Relaxed point defects in Cu2ZnSiTeSe3 (Cm)

Each is one defect in a periodic cell, named by the atoms that it adds and removes. Nearby atoms may have rearranged, and its site needn't be the most stable one. Unless it was free, the lattice is the bulk crystal's, which may come from another functional.

Zn in place of one Si atom (Cu12Se18Si5Te6Zn7, charge -1, atomic moments summing to 0.8 μB), loosely relaxed in r2SCAN:
48
Lattice="7.9518 -3.9662 -5.6477 4.0678 -7.9324 5.6421 -4.0678 -7.9324 -5.6421" pbc="T T T"
Te 3.834 -11.932 -7.094
Se 4.013 -7.942 -7.142
Cu -0.051 -10.099 -5.661
Cu 3.919 -9.852 -5.67
Cu 3.935 -6.035 -5.672
Cu 7.951 -17.966 -5.642
Cu 3.95 -14.003 -5.635
Cu 7.904 -13.761 -5.629
Cu 7.909 -10.045 -5.626
Se 1.93 -9.898 -4.391
Se 1.935 -5.964 -4.405
Se 5.942 -17.958 -4.307
Se 1.964 -13.992 -4.281
Se 5.922 -13.784 -4.265
Se -2.059 -10.03 -4.32
Se 5.914 -10.007 -4.301
Se -2.066 -5.837 -4.307
Se 5.944 -5.841 -4.336
Zn 2.039 -11.839 -3.001
Zn 1.867 -7.922 -2.956
Zn 2.022 -4.021 -3.021
Zn 6.035 -15.878 -2.887
Si 9.901 -15.866 -2.932
Si 5.885 -11.874 -2.928
Zn -1.926 -7.941 -2.878
Zn 6.01 -7.922 -2.873
Si 5.881 -3.986 -2.943
Se 4.033 -3.999 -1.557
Se 4.046 -11.87 -1.532
Te 7.942 -11.882 -1.464
Se 8.096 -7.93 -1.525
Te 3.895 -15.873 -1.364
Te -0.081 -11.895 -1.403
Se -0.025 -7.936 -1.439
Te 3.946 -7.921 -1.38
Te -0.091 -3.982 -1.417
Cu 4.004 -13.721 -0.019
Cu 4.039 -10.014 0.004
Cu 8.014 -9.806 -0.017
Cu 4.05 -5.831 0.004
Cu -0.003 -1.881 -0.009
Se 2 -10.041 1.307
Se 6.031 -9.795 1.347
Se 2.013 -5.803 1.297
Zn 2.111 -7.917 2.641
Si 5.974 -7.932 2.722
Si 1.975 -3.955 2.715
Se 4.117 -7.936 4.114

Si in place of one Se atom (Cu12Se17Si7Te6Zn6, charge -2), relaxed in r2SCAN:
48
Lattice="7.9518 -3.9662 -5.6477 4.0678 -7.9324 5.6421 -4.0678 -7.9324 -5.6421" pbc="T T T"
Se 4.003 -7.896 -7.166
Te 3.849 -11.903 -7.071
Cu 3.952 -13.988 -5.65
Cu 3.926 -9.788 -5.685
Cu -0.062 -10.017 -5.618
Cu 3.96 -6.057 -5.637
Cu 7.967 -18.01 -5.547
Se 5.966 -9.993 -4.377
Se 5.893 -17.976 -4.323
Se 1.948 -14.005 -4.31
Se 5.95 -13.754 -4.331
Se -2.082 -10 -4.312
Se 1.951 -9.826 -4.276
Se 1.969 -6.074 -4.299
Se 5.957 -5.809 -4.312
Zn -1.95 -7.7 -3.108
Si 5.888 -11.858 -2.964
Zn 6.061 -7.924 -2.967
Zn 6.077 -15.874 -2.938
Zn 2.033 -11.926 -2.864
Si 1.888 -7.936 -2.904
Zn 1.984 -3.985 -2.899
Si 5.892 -3.95 -2.906
Se 4.097 -11.944 -1.499
Se 0.063 -7.962 -1.514
Se 8.08 -7.926 -1.541
Se 4.047 -3.967 -1.504
Te 3.93 -15.862 -1.428
Te -0.127 -11.977 -1.372
Te 7.901 -11.888 -1.435
Te 3.931 -7.959 -1.419
Te -0.15 -3.943 -1.424
Cu 0.043 -6.055 -0.05
Cu 3.971 -10.058 0.015
Cu 0.015 -9.84 -0.018
Cu 7.972 -9.801 -0.022
Cu 4.011 -5.855 -0.007
Cu 0.003 -1.857 -0.022
Cu 3.981 -13.774 0.073
Si 1.995 -13.774 1.127
Se 1.98 -9.996 1.348
Se 5.987 -9.81 1.337
Se 2.006 -5.83 1.324
Si 1.933 -12.04 2.578
Zn 2.099 -7.945 2.675
Si 5.955 -7.94 2.728
Si 1.979 -3.926 2.682
Se 4.108 -7.919 4.103

Si in place of one Se atom (Cu12Se17Si7Te6Zn6, charge -1, atomic moments summing to 0.6 μB), relaxed in r2SCAN:
48
Lattice="7.9518 -3.9662 -5.6477 4.0678 -7.9324 5.6421 -4.0678 -7.9324 -5.6421" pbc="T T T"
Se 4.01 -7.896 -7.147
Te 3.836 -11.919 -7.034
Cu 3.924 -9.786 -5.676
Cu 3.964 -14.016 -5.628
Cu -0.088 -10.039 -5.605
Cu 3.904 -6.055 -5.605
Cu 7.95 -5.847 -5.619
Se 5.961 -10.006 -4.364
Se 6.002 -17.973 -4.311
Se 1.943 -14.004 -4.317
Se 5.964 -13.757 -4.32
Se -2.085 -10.015 -4.276
Se 1.933 -9.798 -4.305
Se 1.87 -6.056 -4.313
Se 5.926 -5.812 -4.305
Si 5.913 -11.863 -2.96
Zn 6.055 -7.932 -2.956
Zn -2.016 -7.737 -3.046
Zn 6.088 -15.86 -2.927
Zn 2.039 -11.902 -2.924
Si 1.847 -7.929 -2.913
Zn 1.99 -3.957 -2.92
Si 5.896 -3.96 -2.893
Se 4.091 -11.886 -1.545
Se 0.033 -7.961 -1.51
Se 8.077 -7.94 -1.524
Se 4.036 -3.961 -1.517
Te 3.923 -15.894 -1.438
Te -0.099 -11.942 -1.402
Te 7.919 -11.894 -1.42
Te 3.903 -7.935 -1.441
Te -0.131 -3.949 -1.416
Cu 0.07 -14.078 -0.014
Cu 3.923 -13.76 -0.043
Cu 3.997 -10.027 0.005
Cu 0.022 -9.826 -0.007
Cu 8.055 -9.803 0.005
Cu 0.035 -6.064 -0.039
Cu 4.01 -5.851 -0.013
Si 2.009 -13.783 1.199
Se 2.006 -9.994 1.335
Se 6.025 -9.802 1.305
Se 2.009 -5.831 1.323
Si 1.942 -11.979 2.631
Zn 2.094 -7.937 2.669
Si 5.967 -7.944 2.702
Si 1.961 -3.953 2.703
Se 4.124 -7.983 4.084

Si in place of one Te atom (Cu12Se18Si7Te5Zn6, charge -1, atomic moments summing to 0.6 μB), relaxed in r2SCAN:
48
Lattice="7.9518 -3.9662 -5.6477 4.0678 -7.9324 5.6421 -4.0678 -7.9324 -5.6421" pbc="T T T"
Si 1.991 -11.896 -8.454
Zn 5.707 -11.908 -8.432
Se 4.009 -8.007 -7.161
Si 3.817 -11.902 -7.037
Cu 3.951 -13.791 -5.752
Cu 3.943 -10.003 -5.757
Cu 3.965 -6.114 -5.653
Cu 7.947 -17.953 -5.633
Cu -0.061 -10.066 -5.645
Cu 7.944 -5.867 -5.632
Se 5.946 -17.974 -4.307
Se 1.956 -14.004 -4.349
Se 5.95 -13.768 -4.327
Se -2.059 -10.035 -4.317
Se 5.946 -10.028 -4.329
Se 1.962 -9.798 -4.347
Se 1.942 -6.067 -4.333
Se -2.062 -5.833 -4.316
Se 5.952 -5.823 -4.302
Zn 6.045 -15.894 -2.969
Zn 2.049 -11.899 -2.989
Si 5.907 -11.898 -2.95
Zn 6.054 -7.904 -2.962
Si 1.864 -7.935 -2.939
Zn 2.065 -3.966 -2.944
Se 0.022 -7.93 -1.566
Se 4.073 -11.904 -1.536
Se 8.083 -7.862 -1.51
Se 4.073 -3.972 -1.545
Te 3.905 -15.878 -1.421
Te -0.089 -11.908 -1.438
Te 7.915 -11.909 -1.403
Te 3.898 -7.932 -1.437
Te -0.097 -3.97 -1.434
Cu 3.995 -13.777 -0.011
Cu 3.999 -10.026 -0.016
Cu -0.005 -9.79 -0.043
Cu 8.025 -9.771 -0.024
Cu 0.003 -6.084 -0.019
Cu 4.004 -5.826 -0.021
Se 1.987 -10.019 1.321
Se 6.005 -9.793 1.31
Se 1.998 -5.844 1.326
Si 1.954 -11.913 2.687
Zn 2.111 -7.932 2.707
Si 5.953 -7.926 2.707
Si 1.955 -3.951 2.689
Se 4.128 -7.944 4.138

Si in place of one Cu atom (Cu11Se18Si7Te6Zn6, charge +3), loosely relaxed in r2SCAN:
48
Lattice="7.9518 -3.9662 -5.6477 4.0678 -7.9324 5.6421 -4.0678 -7.9324 -5.6421" pbc="T T T"
Se 4.001 -7.945 -7.139
Te 3.858 -11.89 -7.046
Cu -0.037 -10.092 -5.657
Cu 7.943 -10.044 -5.653
Cu 3.956 -13.985 -5.633
Cu 3.94 -9.806 -5.611
Cu 3.888 -6.087 -5.62
Cu 7.938 -5.889 -5.596
Se 6.003 -17.932 -4.371
Se -2.109 -5.856 -4.363
Se 1.925 -13.96 -4.349
Se 5.955 -13.723 -4.336
Se -2.037 -10.117 -4.338
Se 5.95 -10.018 -4.326
Se 1.924 -9.817 -4.322
Se 1.873 -6.081 -4.331
Se 5.918 -5.879 -4.342
Zn 2.189 -11.898 -3.007
Si 9.799 -8.005 -2.966
Zn 2.047 -3.982 -2.989
Si 9.87 -15.755 -2.898
Zn 6.09 -15.697 -2.908
Si 5.904 -11.865 -2.931
Zn -1.993 -8.108 -2.906
Zn 5.995 -7.967 -2.938
Si 1.872 -7.942 -2.937
Si 5.948 -4.085 -2.921
Se 4.087 -3.957 -1.595
Se 4.088 -11.895 -1.499
Se 0.029 -7.948 -1.535
Se 8.036 -7.914 -1.518
Te -0.094 -3.982 -1.452
Te 3.949 -15.916 -1.421
Te 7.883 -11.91 -1.373
Te -0.08 -11.846 -1.438
Te 3.874 -7.926 -1.419
Cu 3.974 -13.81 -0.064
Cu 4 -5.809 -0.06
Si -0.001 -13.953 -0.04
Cu 4.048 -10.014 -0.016
Cu 0.035 -9.767 0.041
Cu 8.024 -9.779 -0.029
Se 2.047 -9.979 1.326
Se 6.023 -9.764 1.327
Se 2.013 -5.865 1.291
Zn 1.974 -7.892 2.697
Si 6.067 -7.875 2.662
Se 4.136 -7.927 4.221

Si in place of one Cu atom (Cu11Se18Si7Te6Zn6, charge +2, atomic moments summing to 0.6 μB), relaxed in r2SCAN:
48
Lattice="7.9518 -3.9662 -5.6477 4.0678 -7.9324 5.6421 -4.0678 -7.9324 -5.6421" pbc="T T T"
Te 3.845 -11.856 -7.064
Se 4.015 -7.911 -7.121
Cu 3.957 -13.962 -5.666
Cu -0.044 -10.073 -5.653
Cu 7.937 -10.059 -5.663
Si 7.93 -18.111 -5.56
Cu 7.958 -13.804 -5.626
Cu 3.926 -9.79 -5.61
Cu 3.922 -6.049 -5.602
Se 1.938 -13.993 -4.372
Se 5.87 -17.849 -4.265
Se 5.94 -13.718 -4.336
Se -2.025 -10.069 -4.297
Se 5.945 -9.998 -4.33
Se 1.918 -9.844 -4.301
Se 1.898 -6.095 -4.324
Se -2.027 -5.77 -4.263
Se 5.958 -5.798 -4.346
Zn 2.124 -11.95 -2.968
Zn 6.014 -7.915 -2.962
Zn 2.038 -3.994 -2.976
Zn 6.064 -15.67 -2.851
Si 9.912 -15.744 -2.869
Si 5.904 -11.853 -2.944
Zn -1.978 -8.008 -2.907
Si 1.876 -7.961 -2.932
Si 9.838 -7.988 -2.949
Si 5.904 -3.992 -2.916
Se 4.062 -3.966 -1.556
Se 4.084 -11.902 -1.521
Se 0.045 -7.977 -1.511
Se 8.045 -7.902 -1.532
Te 3.887 -15.894 -1.412
Te -0.087 -11.963 -1.369
Te 7.916 -11.913 -1.425
Te 3.893 -7.932 -1.432
Te -0.073 -3.971 -1.403
Cu 8.03 -9.792 -0.082
Cu 3.989 -13.784 -0.041
Cu 4.043 -10.026 -0.031
Cu 4.004 -5.831 -0.049
Cu 0.032 -1.86 0.023
Se 2.032 -10.016 1.292
Se 6.045 -9.833 1.27
Se 2.005 -5.837 1.281
Zn 2.007 -7.921 2.614
Si 6.03 -7.948 2.602
Se 4.127 -8.029 3.981

Zn in place of one Cu atom (Cu23Se36Si12Te12Zn13, charge +1), relaxed in r2SCAN:
96
Lattice="-12.0809 0 -5.6383 -0.1226 7.9324 -11.2879 -0.1226 -7.9324 -11.2879" pbc="T T T"
Zn -10.23 -0.066 -25.488
Se -8.205 0.002 -24.093
Te -4.371 -0.007 -23.988
Cu -12.251 -2.11 -22.568
Cu -8.248 -1.871 -22.58
Cu -8.246 1.864 -22.572
Cu -12.256 2.102 -22.559
Se -6.25 -2.095 -21.255
Se -10.251 -1.868 -21.253
Se -10.25 1.872 -21.25
Se -6.244 2.095 -21.252
Zn -10.109 -3.961 -19.906
Si -10.314 0.004 -19.859
Zn -6.171 -0.005 -19.875
Si -2.294 -0.036 -19.851
Zn -10.168 3.964 -19.866
Se -4.129 0.007 -18.458
Se -8.141 3.962 -18.454
Se -8.133 -3.963 -18.448
Se -12.152 0.006 -18.448
Te -4.289 -3.966 -18.347
Te -8.302 0.001 -18.343
Te -0.288 0.001 -18.331
Te -4.302 3.964 -18.34
Zn -12.199 -6.05 -16.952
Cu -8.185 -5.841 -16.951
Cu -8.181 -2.097 -16.932
Cu -4.181 -1.865 -16.938
Cu -12.193 -1.834 -16.906
Cu -12.193 1.868 -16.924
Cu -4.177 1.864 -16.929
Cu -8.189 2.101 -16.932
Cu -8.181 5.82 -16.932
Cu -12.195 6.043 -16.912
Se -6.192 -6.055 -15.614
Se -10.163 -5.847 -15.573
Se -10.186 -2.083 -15.61
Se -2.178 -2.098 -15.611
Se -6.182 -1.868 -15.609
Se -6.187 1.871 -15.614
Se -10.192 2.097 -15.609
Se -2.181 2.1 -15.607
Se -10.187 5.825 -15.611
Se -6.186 6.062 -15.608
Zn -6.115 -3.959 -14.238
Si -2.286 -3.973 -14.246
Si -10.271 -3.925 -14.203
Zn -10.106 0.016 -14.225
Si -6.248 0.005 -14.222
Zn -2.101 0.008 -14.228
Si -10.254 3.956 -14.214
Zn -6.104 3.961 -14.234
Si -2.246 3.969 -14.219
Se -12.095 -3.966 -12.791
Se -4.085 -3.96 -12.805
Te -0.217 -3.895 -12.751
Se -8.082 -0.003 -12.808
Se -12.091 3.967 -12.806
Se -4.078 3.965 -12.81
Te -8.253 -3.969 -12.702
Te -4.235 0.004 -12.704
Te -8.239 3.964 -12.703
Te -0.226 3.964 -12.705
Cu -4.132 -5.831 -11.307
Cu -12.133 -2.092 -11.28
Cu -4.122 -2.09 -11.289
Cu -8.135 -1.865 -11.287
Cu -8.12 1.864 -11.293
Cu -12.138 2.097 -11.295
Cu -4.123 2.1 -11.291
Cu -4.122 5.823 -11.29
Se -6.13 -2.093 -9.972
Se -10.138 -1.862 -9.954
Se -2.125 -1.855 -9.966
Se -10.134 1.882 -9.975
Se -2.121 1.874 -9.974
Se -6.126 2.096 -9.965
Se -2.12 6.055 -9.97
Se -2.152 -6.043 -9.935
Si -6.188 -3.961 -8.582
Zn -2.043 -3.897 -8.554
Si -10.156 0.016 -8.593
Zn -6.026 0.003 -8.6
Si -2.181 0.017 -8.575
Si -6.175 3.967 -8.58
Zn -2.032 3.952 -8.589
Se -12.037 -0.045 -7.182
Se -4.014 -0.002 -7.164
Te -8.168 -0.011 -7.058
Te -0.163 -0.001 -7.064
Cu -4.06 -1.866 -5.646
Cu -4.061 1.864 -5.648
Se -2.058 -2.094 -4.327
Se -2.056 2.09 -4.328
Zn -2.027 -0.006 -2.971
Si -6.134 0.002 -2.942

Cu in place of one Zn atom (Cu25Se36Si12Te12Zn11, charge -1), relaxed in r2SCAN:
96
Lattice="-12.0809 0 -5.6383 -0.1226 7.9324 -11.2879 -0.1226 -7.9324 -11.2879" pbc="T T T"
Cu -10.227 -0.007 -25.535
Se -8.254 0 -24.119
Te -4.361 -0.001 -23.991
Cu -12.262 -2.073 -22.596
Cu -8.253 -1.843 -22.593
Cu -8.247 1.842 -22.591
Se -6.257 -2.094 -21.258
Se -10.26 -1.869 -21.253
Se -10.261 1.871 -21.257
Se -6.256 2.096 -21.253
Zn -10.179 -3.957 -19.872
Si -10.322 0.003 -19.87
Zn -6.168 0 -19.875
Zn -10.18 3.956 -19.871
Si -2.279 0.002 -19.826
Se -12.157 -0.001 -18.452
Se -4.153 -0.002 -18.45
Se -8.148 -3.972 -18.449
Te -0.233 0 -18.397
Se -8.147 3.972 -18.45
Te -4.301 -3.972 -18.346
Te -8.309 -0.002 -18.348
Te -4.301 3.967 -18.346
Cu -0.188 2.07 -16.955
Cu -12.185 -6.065 -16.902
Cu -8.217 -5.827 -16.907
Cu -8.195 -2.102 -16.932
Cu -12.201 -1.871 -16.931
Cu -4.189 -1.87 -16.933
Cu -12.197 1.866 -16.929
Cu -4.184 1.864 -16.933
Cu -8.2 2.101 -16.934
Cu -8.209 5.826 -16.907
Cu -12.189 6.062 -16.905
Se -6.196 -6.067 -15.602
Se -10.2 -5.867 -15.572
Se -10.201 -2.081 -15.604
Se -2.182 -2.093 -15.619
Se -6.194 -1.872 -15.602
Se -6.194 1.874 -15.608
Se -10.2 2.083 -15.599
Se -2.181 2.095 -15.613
Se -10.2 5.866 -15.58
Se -6.194 6.068 -15.597
Si -10.261 -3.992 -14.251
Si -10.261 3.995 -14.251
Zn -6.124 -3.98 -14.224
Si -2.251 -3.956 -14.22
Zn -10.12 -0.001 -14.233
Si -6.259 0.003 -14.221
Zn -2.096 -0.001 -14.244
Zn -6.124 3.977 -14.223
Si -2.251 3.961 -14.218
Se -12.084 -3.97 -12.806
Se -4.087 -3.971 -12.805
Se -8.089 0 -12.803
Se -12.086 3.968 -12.808
Se -4.088 3.968 -12.803
Te -8.259 -3.975 -12.702
Te -0.236 -3.976 -12.699
Te -4.238 -0.003 -12.709
Te -8.258 3.971 -12.701
Te -0.237 3.972 -12.698
Cu -4.123 -5.842 -11.281
Cu -12.136 -2.108 -11.286
Cu -4.123 -2.102 -11.288
Cu -8.137 -1.876 -11.291
Cu -8.133 1.873 -11.29
Cu -12.139 2.104 -11.288
Cu -4.127 2.095 -11.29
Cu -4.119 5.839 -11.281
Se -2.127 -6.066 -9.955
Se -6.132 -2.094 -9.965
Se -10.138 -1.871 -9.956
Se -2.124 -1.872 -9.96
Se -10.139 1.873 -9.961
Se -2.125 1.873 -9.965
Se -6.131 2.097 -9.96
Se -2.125 6.068 -9.951
Si -6.194 -3.97 -8.577
Zn -2.027 -3.98 -8.583
Si -10.2 0.002 -8.565
Zn -6.061 0 -8.579
Si -2.188 0.002 -8.576
Si -6.194 3.976 -8.577
Zn -2.029 3.979 -8.585
Se -4.022 -0.002 -7.161
Se -12.029 0 -7.149
Te -0.176 -0.001 -7.054
Te -8.19 0 -7.041
Cu -4.069 -1.869 -5.634
Cu -4.065 1.863 -5.632
Se -2.061 -2.097 -4.318
Se -2.059 2.099 -4.315
Si -6.168 0.002 -2.896
Zn -1.977 0 -2.931
